Relaxed structures from a DFT study of the midpoint of the slip by 1/3[1-100] on (0001) in a random hcp Ru0.667Rh0.333 alloy

They can include metastable forms and reference structures, such as a clean host or a free molecule. Learned potentials proposed many of the starting structures, and made any amorphous part.

The alloy (Rh24Ru48), relaxed in r2SCAN with the slip held at 50% of its length:
72
Lattice="8.1174 -4.6866 0 0 9.3732 0 0.6765 0.3906 12.9381" pbc="T T T"
Rh 8.137 -1.563 1.076
Rh 5.401 -1.548 1.073
Ru 1.357 0.77 1.078
Ru 4.056 0.772 1.082
Ru 6.77 0.78 1.109
Ru 2.708 3.134 1.062
Rh 5.399 3.124 1.073
Ru 8.116 3.119 1.072
Ru 1.362 5.469 1.09
Ru 4.055 5.473 1.084
Rh 6.771 5.465 1.075
Ru 2.697 7.816 1.063
Ru 8.106 -3.115 3.23
Rh 4.058 -0.792 3.218
Ru 6.784 -0.784 3.228
Rh 2.698 1.569 3.189
Ru 5.429 1.551 3.223
Ru 8.122 1.56 3.192
Ru 1.344 3.912 3.227
Rh 4.053 3.917 3.236
Rh 6.776 3.903 3.244
Ru 2.701 6.262 3.201
Ru 5.419 6.253 3.218
Ru 1.343 8.574 3.204
Ru 8.124 -1.562 5.342
Rh 1.339 0.775 5.338
Rh 1.35 5.475 5.344
Rh 5.424 -1.572 5.355
Rh 4.07 0.794 5.353
Ru 6.773 0.792 5.362
Ru 2.709 3.141 5.358
Ru 5.416 3.128 5.384
Ru 8.103 3.112 5.367
Ru 4.067 5.471 5.374
Ru 6.759 5.452 5.375
Ru 2.693 7.797 5.353
Ru 8.105 -3.13 7.493
Rh 4.071 -0.793 7.509
Ru 6.771 -0.783 7.484
Rh 2.698 1.562 7.494
Ru 5.411 1.575 7.498
Ru 8.109 1.567 7.493
Rh 1.344 3.923 7.499
Ru 4.072 3.919 7.482
Ru 6.758 3.897 7.508
Ru 2.706 6.245 7.494
Ru 5.416 6.249 7.495
Rh 1.343 8.58 7.507
Ru 5.442 -1.58 9.606
Ru 8.107 -1.603 9.584
Ru 1.341 0.789 9.619
Ru 4.043 0.774 9.599
Rh 6.727 0.777 9.599
Rh 2.697 3.102 9.634
Ru 5.417 3.127 9.598
Ru 8.124 3.152 9.638
Rh 1.328 5.491 9.635
Rh 4.079 5.471 9.623
Ru 6.775 5.472 9.59
Ru 2.734 7.822 9.634
Ru 6.092 -2.757 11.875
Ru 1.982 -0.412 11.914
Rh 4.707 -0.398 11.861
Rh 7.481 -0.381 11.871
Ru 0.666 1.912 11.875
Rh 3.384 1.97 11.893
Rh 6.121 1.971 11.889
Ru 2.059 4.311 11.922
Ru 4.723 4.334 11.919
Ru 7.433 4.302 11.901
Ru 0.696 6.641 11.941
Ru 3.367 6.627 11.923

The alloy (Rh24Ru48), relaxed in r2SCAN with the slip held at 50% of its length:
72
Lattice="8.1172 -4.6865 0 0 9.373 0 -0.6764 -0.3905 12.9389" pbc="T T T"
Rh 7.425 -1.977 1.249
Ru 3.373 0.404 1.221
Rh 6.049 0.383 1.23
Ru 2.034 2.73 1.246
Rh 7.442 2.741 1.238
Ru 4.712 2.758 1.245
Rh 0.705 5.091 1.201
Ru 3.422 5.054 1.24
Ru 2.063 7.46 1.245
Ru 4.714 -1.973 1.274
Ru 0.691 0.384 1.272
Ru 6.08 5.071 1.251
Ru 7.435 -3.524 3.341
Rh 3.381 -1.163 3.35
Ru 6.099 -1.18 3.371
Rh 2.019 1.181 3.363
Rh 4.745 1.187 3.365
Ru 7.451 1.162 3.382
Ru 0.666 3.527 3.357
Ru 3.382 3.523 3.359
Ru 6.082 3.518 3.35
Ru 4.748 5.842 3.353
Rh 2.027 5.859 3.36
Ru 0.667 8.19 3.37
Rh 4.721 -1.958 5.483
Rh 7.464 -1.958 5.492
Ru 0.677 0.371 5.497
Rh 3.377 0.403 5.534
Ru 6.098 0.41 5.499
Ru 4.726 2.743 5.506
Ru 7.444 2.715 5.477
Ru 2.027 2.753 5.484
Ru 0.683 5.085 5.511
Ru 3.367 5.073 5.49
Rh 6.093 5.061 5.484
Ru 2.015 7.416 5.528
Ru 7.455 -3.529 7.646
Rh 6.085 -1.171 7.622
Ru 4.733 1.176 7.63
Ru 7.458 1.167 7.617
Ru 0.688 3.531 7.642
Ru 3.362 3.52 7.622
Rh 6.096 3.505 7.624
Ru 2.025 5.858 7.647
Ru 0.687 8.191 7.625
Ru 3.377 -1.176 7.671
Rh 2.025 1.184 7.654
Rh 4.73 5.851 7.67
Ru 4.726 -1.958 9.788
Rh 7.445 -1.963 9.768
Ru 0.684 0.383 9.763
Ru 3.373 0.385 9.788
Rh 6.084 0.389 9.771
Ru 2.028 2.74 9.785
Rh 4.713 2.747 9.778
Rh 7.45 2.744 9.776
Ru 0.688 5.084 9.779
Ru 3.373 5.077 9.782
Ru 6.091 5.078 9.804
Ru 2.043 7.414 9.773
Rh 7.481 -3.526 11.908
Ru 3.375 -1.165 11.895
Rh 6.099 -1.128 11.911
Ru 2.043 1.181 11.869
Ru 4.725 1.184 11.892
Ru 7.444 1.164 11.877
Ru 0.705 3.506 11.882
Ru 3.362 3.508 11.895
Ru 6.054 3.507 11.899
Ru 2.005 5.85 11.887
Rh 4.716 5.862 11.918
Rh 0.687 8.178 11.912

The alloy (Rh24Ru48), relaxed in r2SCAN with the slip held at 50% of its length:
72
Lattice="8.1172 -4.6865 0 0 9.373 0 0 -0.7811 12.9407" pbc="T T T"
Ru 4.049 0.798 1.04
Ru 6.732 -3.922 1.075
Ru 5.387 -1.577 1.099
Ru 2.744 -1.531 1.077
Ru 1.392 0.761 1.09
Rh 6.739 0.791 1.097
Rh 0.013 3.092 1.122
Ru 2.719 3.111 1.09
Ru 5.38 3.133 1.074
Rh 8.112 3.143 1.096
Rh 1.372 5.483 1.078
Ru 4.072 5.473 1.092
Ru 8.112 -3.902 3.339
Rh 4.048 -1.584 3.34
Ru 6.767 -1.559 3.378
Rh 2.675 0.787 3.358
Rh 5.439 0.79 3.367
Ru 1.361 3.142 3.385
Ru 6.76 3.141 3.367
Ru 4.066 3.151 3.398
Ru 0.004 5.455 3.407
Rh 2.693 5.451 3.389
Ru 5.44 5.454 3.365
Ru 1.338 7.796 3.401
Rh 5.405 -2.348 5.478
Ru 1.358 -0.01 5.483
Rh 4.055 0.011 5.514
Ru 6.764 0.015 5.488
Rh 0.013 2.339 5.488
Ru 2.705 2.349 5.48
Ru 5.409 2.346 5.486
Ru 8.115 2.33 5.477
Ru 1.354 4.69 5.508
Ru 4.052 4.692 5.498
Rh 6.766 4.673 5.481
Ru 2.696 7.027 5.52
Rh 6.763 -1.558 7.626
Ru 0.021 0.766 7.641
Rh 2.706 0.791 7.65
Ru 5.407 0.788 7.625
Ru 1.37 3.141 7.629
Ru 4.041 3.125 7.602
Rh 6.766 3.107 7.625
Ru 0.017 5.463 7.607
Ru 2.696 5.468 7.628
Ru 1.365 7.801 7.609
Ru 4.05 -1.558 7.658
Rh 5.403 5.461 7.658
Ru 5.392 -2.349 9.769
Ru 1.365 -0.008 9.753
Ru 4.048 -0.005 9.797
Rh 6.761 0.001 9.762
Rh 0.013 2.334 9.754
Ru 2.697 2.356 9.792
Rh 5.379 2.358 9.782
Ru 1.37 4.685 9.783
Ru 4.048 4.684 9.776
Ru 6.767 4.691 9.779
Rh 0.017 7.034 9.769
Ru 2.724 7.028 9.765
Ru 4.06 -1.554 11.905
Rh 6.766 -1.558 11.916
Rh 0.014 0.77 11.909
Ru 2.71 0.798 11.905
Ru 5.408 0.793 11.918
Ru 8.115 0.774 11.905
Ru 1.36 3.126 11.91
Ru 4.043 3.132 11.927
Ru 6.752 3.104 11.912
Ru 2.706 5.476 11.9
Rh 5.402 5.461 11.91
Rh 1.362 7.797 11.908

The alloy (Rh24Ru48), relaxed in r2SCAN with the slip held at 50% of its length:
72
Lattice="8.1172 -4.6865 0 0 9.373 0 0.6764 -0.3905 12.9402" pbc="T T T"
Ru 5.395 -1.565 1.124
Rh 8.122 -1.573 1.106
Ru 2.724 -1.547 1.105
Ru 1.371 0.772 1.118
Ru 4.05 0.781 1.06
Rh 6.751 0.783 1.112
Ru 2.715 3.127 1.1
Ru 5.392 3.129 1.102
Rh 8.121 3.128 1.096
Rh 1.366 5.471 1.083
Ru 4.068 5.472 1.102
Ru 6.754 5.464 1.1
Ru 8.094 -3.146 3.181
Ru 1.338 -0.763 3.229
Rh 4.053 -0.788 3.228
Ru 6.791 -0.818 3.239
Rh 2.689 1.578 3.231
Rh 5.425 1.59 3.238
Ru 8.125 1.554 3.244
Ru 1.347 3.93 3.209
Ru 4.068 3.912 3.215
Ru 6.755 3.911 3.185
Rh 2.693 6.246 3.24
Ru 5.439 6.227 3.196
Rh 7.46 -4.305 5.473
Rh 6.062 -1.958 5.461
Ru 2.029 0.346 5.508
Rh 4.728 0.399 5.523
Ru 7.447 0.441 5.495
Rh 0.699 2.736 5.475
Ru 6.086 2.727 5.53
Ru 3.398 2.778 5.511
Ru 2.037 5.077 5.545
Ru 4.697 5.063 5.49
Ru 0.68 7.406 5.511
Ru 3.369 7.405 5.549
Ru 2.04 -1.178 7.611
Ru 4.734 -1.169 7.642
Rh 7.438 -1.175 7.61
Ru 0.687 1.162 7.625
Rh 3.379 1.189 7.647
Ru 6.09 1.173 7.615
Ru 2.038 3.521 7.621
Ru 4.725 3.52 7.597
Rh 7.444 3.5 7.627
Ru 0.685 5.851 7.614
Ru 3.381 5.856 7.635
Rh 6.08 5.858 7.637
Ru 3.401 -1.95 9.747
Ru 2.044 0.385 9.744
Ru 7.441 -4.289 9.767
Ru 6.066 -1.962 9.768
Ru 4.722 0.387 9.771
Rh 7.434 0.388 9.758
Rh 0.69 2.722 9.753
Ru 3.377 2.742 9.78
Rh 6.056 2.747 9.778
Ru 2.043 5.076 9.764
Ru 4.73 5.077 9.755
Rh 0.694 7.425 9.767
Ru 4.733 -1.163 11.905
Rh 7.434 -1.158 11.899
Rh 0.693 1.158 11.904
Ru 3.393 1.185 11.91
Ru 6.073 1.178 11.911
Ru 2.05 3.521 11.895
Ru 4.721 3.517 11.921
Ru 7.425 3.499 11.909
Rh 6.077 5.849 11.905
Ru 0.675 5.853 11.886
Ru 3.381 5.864 11.894
Rh 2.042 8.189 11.903

The alloy (Rh24Ru48), relaxed in r2SCAN with the slip held at 50% of its length:
72
Lattice="8.1172 -4.6865 0 0 9.373 0 -0.6764 0.3905 12.9405" pbc="T T T"
Ru 5.399 -1.576 1.116
Ru 2.729 -1.549 1.081
Ru 1.373 0.778 1.113
Ru 4.045 0.782 1.055
Rh 6.748 0.783 1.093
Rh 0.004 3.107 1.111
Ru 2.715 3.125 1.092
Ru 5.389 3.141 1.08
Rh 1.37 5.473 1.073
Ru 4.074 5.468 1.097
Ru 6.752 5.46 1.11
Rh -0.002 7.823 1.111
Rh 4.056 -0.778 3.218
Ru 6.774 -0.789 3.241
Ru -0.005 1.555 3.229
Rh 2.694 1.572 3.218
Rh 5.413 1.574 3.235
Ru 1.344 3.915 3.238
Ru 4.065 3.914 3.245
Ru 6.755 3.907 3.216
Ru 5.428 6.237 3.222
Rh 2.703 6.251 3.239
Ru 1.351 8.588 3.25
Ru 0.007 6.235 3.259
Rh 5.405 -1.572 5.347
Ru 1.343 0.748 5.344
Ru 6.778 0.828 5.344
Ru 5.416 3.129 5.335
Ru 2.714 3.152 5.322
Ru 4.037 5.453 5.343
Ru -0.001 7.798 5.318
Rh 4.051 0.799 5.41
Rh 0.019 3.128 5.363
Rh 6.778 5.441 5.36
Ru 1.353 5.466 5.352
Ru 2.682 7.803 5.376
Ru 0.701 -0.4 7.623
Rh 6.092 -0.387 7.608
Rh 2.028 1.963 7.636
Ru 4.727 1.951 7.642
Ru 7.467 1.959 7.625
Ru 0.7 4.33 7.645
Ru 3.359 4.282 7.631
Rh 6.082 4.295 7.623
Rh 4.711 6.637 7.643
Ru 7.451 -2.76 7.654
Ru 3.377 -0.396 7.662
Ru 2.025 6.635 7.665
Ru 2.04 -1.167 9.746
Rh 7.45 -1.186 9.744
Ru 0.685 1.155 9.731
Rh 6.083 1.174 9.741
Ru 6.084 -3.497 9.76
Ru 4.723 -1.178 9.76
Ru 3.373 1.173 9.78
Ru 2.027 3.521 9.767
Rh 4.712 3.526 9.758
Rh 7.458 3.521 9.763
Ru 0.681 5.855 9.758
Ru 3.382 5.852 9.754
Rh 7.455 -2.744 11.9
Ru 3.386 -0.383 11.885
Rh 6.085 -0.376 11.899
Ru 2.034 1.967 11.88
Ru 4.724 1.962 11.909
Ru 7.441 1.951 11.881
Ru 0.692 4.297 11.877
Ru 3.366 4.3 11.916
Ru 6.073 4.283 11.899
Ru 2.029 6.642 11.875
Rh 4.723 6.628 11.891
Rh 0.688 8.968 11.905

The alloy (Rh24Ru48), relaxed in r2SCAN with the slip held at 50% of its length:
72
Lattice="8.1172 -4.6865 0 0 9.373 0 0 0.7811 12.9408" pbc="T T T"
Ru 4.049 0.79 1.04
Ru 5.4 -1.575 1.095
Ru 1.373 0.772 1.105
Rh 6.749 0.785 1.087
Rh 0.004 3.109 1.11
Ru 2.717 3.127 1.069
Ru 5.389 3.14 1.074
Rh 1.363 5.472 1.065
Ru 4.07 5.466 1.086
Ru 6.756 5.458 1.092
Rh 0 7.818 1.102
Ru 2.724 7.825 1.071
Ru 8.111 -3.138 3.212
Rh 4.06 -0.783 3.194
Ru 6.772 -0.787 3.233
Rh 2.688 1.574 3.219
Rh 5.425 1.584 3.223
Ru 1.349 3.916 3.235
Ru 4.061 3.916 3.235
Ru 6.754 3.911 3.222
Rh 2.699 6.243 3.241
Ru 5.431 6.234 3.202
Ru 1.347 8.586 3.25
Ru 0.005 6.241 3.267
Rh 5.399 -1.563 5.35
Ru 1.345 0.772 5.364
Rh 4.06 0.786 5.383
Ru 6.766 0.795 5.364
Rh 0.014 3.117 5.365
Ru 2.705 3.133 5.357
Ru 5.406 3.13 5.372
Ru 8.116 3.113 5.352
Ru 1.357 5.47 5.38
Ru 4.05 5.466 5.36
Rh 6.767 5.459 5.356
Ru 2.706 7.809 5.385
Ru 4.034 3.904 7.443
Ru 1.363 8.563 7.445
Ru 4.033 -0.761 7.511
Rh 6.758 -0.779 7.493
Ru 0.026 1.566 7.531
Rh 2.689 1.555 7.492
Ru 5.418 1.574 7.466
Ru 1.391 3.922 7.477
Rh 6.771 3.878 7.49
Ru 2.697 6.247 7.473
Rh 5.396 6.24 7.519
Ru 0.026 6.257 7.461
Rh 6.755 1.543 9.729
Rh 0.032 3.887 9.743
Ru 6.758 -3.125 9.779
Ru 2.741 -0.778 9.769
Ru 5.371 -0.804 9.768
Ru 1.388 1.555 9.764
Ru 4.047 1.564 9.79
Ru 2.7 3.917 9.784
Rh 5.366 3.928 9.77
Ru 1.368 6.247 9.788
Ru 4.039 6.263 9.782
Rh 0.017 8.61 9.769
Rh 5.406 -2.353 11.896
Rh 1.36 -0.014 11.895
Ru 4.063 0.008 11.881
Rh 6.765 0.011 11.889
Rh 0.011 2.333 11.889
Ru 8.108 2.341 11.868
Ru 2.711 2.358 11.891
Ru 5.409 2.353 11.883
Ru 1.36 4.686 11.873
Ru 4.045 4.692 11.897
Ru 6.755 4.668 11.892
Ru 2.703 7.038 11.879

The alloy (Rh24Ru48), relaxed in r2SCAN with the slip held at 50% of its length:
72
Lattice="8.1172 -4.6865 0 0 9.373 0 0.6764 0.3905 12.9404" pbc="T T T"
Ru 4.055 0.784 1.047
Ru 5.402 -1.572 1.089
Rh 8.12 -1.578 1.099
Ru 1.365 0.775 1.093
Rh 6.751 0.781 1.082
Ru 2.714 3.126 1.083
Ru 5.4 3.139 1.074
Rh 8.115 3.131 1.096
Rh 1.361 5.477 1.069
Ru 4.059 5.475 1.073
Ru 6.765 5.46 1.069
Ru 2.724 7.816 1.051
Ru 8.11 -3.138 3.208
Rh 4.059 -0.788 3.187
Ru 6.77 -0.792 3.227
Rh 2.687 1.575 3.214
Rh 5.421 1.582 3.22
Ru 1.348 3.919 3.228
Ru 4.062 3.918 3.213
Ru 6.758 3.911 3.207
Rh 2.704 6.245 3.236
Ru 5.429 6.233 3.184
Ru 1.346 8.589 3.226
Ru 8.123 1.554 3.256
Rh 5.398 -1.57 5.334
Ru 8.121 3.11 5.347
Rh 6.768 5.449 5.333
Rh 8.14 -1.566 5.35
Ru 1.354 0.765 5.357
Rh 4.054 0.791 5.378
Ru 6.775 0.798 5.357
Ru 2.708 3.146 5.357
Ru 5.402 3.13 5.365
Ru 1.354 5.475 5.38
Ru 4.044 5.461 5.359
Ru 2.691 7.81 5.386
Ru 8.123 -3.136 7.518
Ru 4.057 -0.779 7.511
Rh 6.765 -0.781 7.486
Rh 2.709 1.576 7.497
Ru 5.415 1.565 7.491
Ru 8.129 1.558 7.492
Ru 1.359 3.917 7.509
Ru 4.046 3.91 7.481
Rh 6.769 3.893 7.496
Ru 2.703 6.246 7.505
Rh 5.41 6.241 7.5
Ru 1.354 8.585 7.479
Ru 5.372 -1.555 9.611
Rh 8.116 -1.591 9.616
Ru 1.369 0.785 9.581
Ru 4.046 0.761 9.61
Rh 6.739 0.779 9.627
Rh 5.376 3.13 9.632
Rh 8.15 3.118 9.64
Ru 2.695 3.15 9.62
Ru 1.39 5.477 9.63
Ru 4.074 5.47 9.603
Ru 6.765 5.463 9.634
Ru 2.724 7.82 9.575
Rh 6.072 -2.744 11.886
Rh 2.039 -0.404 11.888
Ru 4.73 -0.38 11.89
Rh 7.451 -0.364 11.899
Rh 0.713 1.945 11.887
Ru 3.399 1.971 11.928
Ru 6.081 1.973 11.925
Ru 2.059 4.285 11.894
Ru 4.723 4.284 11.943
Ru 7.41 4.292 11.892
Ru 0.669 6.626 11.887
Ru 3.35 6.634 11.889
